Relaxed surfaces of VCu3O4 (I-42m)

Miller indices refer to the conventional cell with roughly a = 4.6 Å, c = 9.0 Å. A slab's termination, or an adsorbate's site, needn't be the most stable one. Unless it was free, the lattice is the bulk crystal's, which may come from another functional.

A (110) slab (12 Cu, 16 O and 4 V atoms), relaxed in r2SCAN+U with the first 12 atoms held:
32
Lattice="5.5387 0 0 -1.7679 5.249 0 0 0 27.486" pbc="T T F"
Cu 0 0 12.127
O 0.24 2.055 12.127
V 1.885 2.624 12.127
O 1.9 4.366 12.127
O 2.701 2.039 13.55
Cu 2.769 0 13.743
Cu -0.884 2.624 13.743
O -0.952 4.663 13.936
V 0 0 15.359
O 0.015 1.741 15.359
Cu 1.885 2.624 15.359
O 2.125 4.679 15.359
O -1.291 4.603 7.323
Cu -0.588 3.032 7.842
O 0.189 1.704 8.817
V 3.685 5.214 8.796
O 2.021 4.85 8.94
Cu 1.605 3.009 9.171
O -1.045 4.674 10.265
Cu -0.859 2.67 10.514
Cu 0.873 5.244 10.592
O 2.712 2.051 10.707
O -0.941 4.676 16.779
Cu 4.527 2.62 16.894
Cu 2.794 0.045 16.972
O 2.608 2.05 17.221
Cu 5.258 0.385 18.315
O 0.135 2.226 18.546
V 1.8 2.59 18.69
O 2.074 4.328 18.669
Cu 3.065 0.408 19.644
O 2.362 1.978 20.164

A (110) slab (12 Cu, 16 O and 4 V atoms), relaxed in r2SCAN+U with the first 12 atoms held:
32
Lattice="5.5387 0 0 -1.7679 5.249 0 0 0 27.2931" pbc="T T F"
Cu 0 0 12.127
O 0.24 2.055 12.127
V 1.885 2.624 12.127
O 1.9 4.366 12.127
O 2.701 2.039 13.55
Cu 2.769 0 13.743
Cu -0.884 2.624 13.743
O -0.952 4.663 13.936
V 0 0 15.359
O 0.015 1.741 15.359
Cu 1.885 2.624 15.359
O 2.125 4.679 15.359
O -0.55 4.374 7.605
Cu 2.894 0.325 7.79
Cu 4.387 2.403 7.79
O 0.343 1.55 8.825
Cu 2.166 2.423 8.782
O 2.411 4.429 8.825
V -1.46 5.028 8.898
Cu 3.041 0.028 10.361
Cu 4.715 2.358 10.361
O -0.751 4.518 10.388
O 2.759 1.997 10.781
O -0.904 4.629 16.693
O 2.762 1.994 17.026
Cu -0.811 2.693 17.131
Cu 0.96 5.158 17.131
O 0.342 1.979 18.595
V 1.994 2.547 18.56
O 2.005 4.293 18.595
Cu 4.536 0.72 19.067
O 2.95 1.86 19.712

A (112) slab (12 Cu, 16 O and 4 V atoms), relaxed in r2SCAN+U with the first 12 atoms held:
32
Lattice="5.5387 0 0 0 6.463 0 0 0 24.7606" pbc="T T F"
V 1.768 0 10.49
Cu 4.537 1.616 10.49
Cu 1.768 3.232 10.49
Cu 4.537 4.847 10.49
O 1.753 0 12.232
O 4.606 1.809 12.529
O 1.528 3.232 12.545
O 4.606 4.654 12.529
Cu 5.421 0 13.115
Cu 2.652 1.616 13.115
V 5.421 3.232 13.115
Cu 2.652 4.847 13.115
O 3.06 1.821 7.181
O 3.06 4.642 7.181
Cu 3.088 0 7.319
O 5.504 3.232 7.351
V 3.863 3.232 7.806
Cu 1.278 1.902 8.005
Cu 1.278 4.561 8.005
O 3.715 3.232 9.545
O 0.941 1.427 9.899
O 0.941 5.037 9.899
O 3.401 0 9.978
O 5.363 3.232 14.859
O 5.517 0 15.21
O 2.951 1.389 15.247
O 2.951 5.074 15.247
Cu 1.029 1.733 15.309
Cu 1.029 4.73 15.309
Cu 3.131 3.232 15.378
V 3.875 0 15.883
O 3.941 0 17.467

A (213) slab (21 Cu, 28 O and 7 V atoms), relaxed in r2SCAN+U with the first 22 atoms held:
56
Lattice="5.5387 0 0 1.8854 10.0435 0 0 0 27.3112" pbc="T T F"
O 6.491 6.393 11.401
V 1.768 4.867 11.595
O 3.639 8.217 11.587
Cu 4.537 6.426 12.017
O 6.491 9.885 12.347
Cu 1.768 7.986 12.439
O 1.528 1.211 12.734
Cu 4.537 9.546 12.862
O 4.606 2.588 13.09
V 5.421 1.062 13.284
O 1.753 4.412 13.276
Cu 2.652 2.621 13.706
O 4.606 6.08 14.035
Cu 5.421 4.181 14.128
O 1.528 7.449 14.423
Cu 2.652 5.741 14.55
O 4.606 8.827 14.779
O 5.407 0.607 14.965
V 5.421 7.3 14.973
Cu 2.652 8.86 15.395
O 2.72 2.275 15.724
Cu 3.536 0.376 15.817
O 3.172 1.178 7.334
O 5.541 2.552 7.706
Cu 1.365 1.214 7.905
O 3.088 3.934 7.987
V 3.91 2.392 8.201
Cu 3.047 5.672 8.503
Cu 1.292 3.655 8.701
O 2.937 7.448 8.903
O 5.355 8.744 9.428
O 1.069 0.151 9.682
Cu 6.687 7.385 9.655
O 3.854 1.927 9.926
V 3.725 8.649 9.88
Cu 4.669 0.08 10.224
Cu 1.952 1.78 10.629
O 0.956 3.624 10.693
Cu 4.5 3.381 11.144
O 3.405 5.029 11.133
O 5.313 3.531 16.102
Cu 0.802 1.695 16.424
O 2.831 4.929 16.481
V 3.673 3.412 16.648
Cu 6.427 5.161 16.593
O 5.254 6.752 16.661
Cu 3.113 6.688 17.09
Cu 6.503 7.96 17.484
O 2.799 8.474 17.564
O 5.355 9.635 17.838
Cu 4.384 1.203 18.347
O 3.775 3.116 18.373
O 0.821 1.076 18.452
V 3.727 9.601 18.564
Cu 2.145 2.316 18.665
O 3.822 9.103 20.067

A (101) slab (18 Cu, 24 O and 6 V atoms), relaxed in r2SCAN+U with the first 18 atoms held:
48
Lattice="5.5387 0 0 -1.7679 8.326 0 0 0 26.7835" pbc="T T F"
Cu 3.653 3.362 11.354
Cu 0 7.525 11.354
O 0.952 0.973 12.04
O 2.838 5.136 12.04
Cu 4.537 0.454 12.373
Cu 0.884 4.617 12.373
O 3.413 2.067 12.95
O -0.24 6.23 12.95
V 1.768 1.708 13.392
V 3.653 5.871 13.392
O 0.952 3.182 13.834
O 2.838 7.345 13.834
Cu 4.537 2.962 14.41
Cu 0.884 7.125 14.41
O 1.753 0.61 14.743
O 3.639 4.773 14.743
Cu 5.421 0.053 15.429
Cu 1.768 4.216 15.429
O 2.644 0.138 8.002
O -0.71 4.236 7.969
Cu 1.641 6.782 8.028
O 5.147 1.212 8.745
Cu 3.157 3.698 8.665
O 1.789 5.109 8.808
Cu -1.103 7.97 8.837
V 3.555 0.832 9.301
V 0.094 4.841 9.286
O 2.69 2.246 9.847
O -0.689 6.346 9.771
Cu 0.684 1.877 10.265
Cu 2.855 6.328 10.308
O 0.033 3.792 10.683
O 1.858 8.066 10.686
O 4.557 1.782 16.086
O 0.945 6.016 16.15
Cu 2.64 1.16 16.461
Cu -0.967 5.312 16.51
O 1.503 2.818 16.935
O 3.429 6.989 16.988
V -0.132 2.415 17.476
V 1.787 6.745 17.517
Cu -0.791 8.004 17.978
O 1.096 8.23 17.991
O 4.434 3.821 18.065
Cu 2.471 4.008 18.129
O -0.004 1.276 18.652
Cu 0.193 4.898 18.808
O 1.841 5.716 18.943
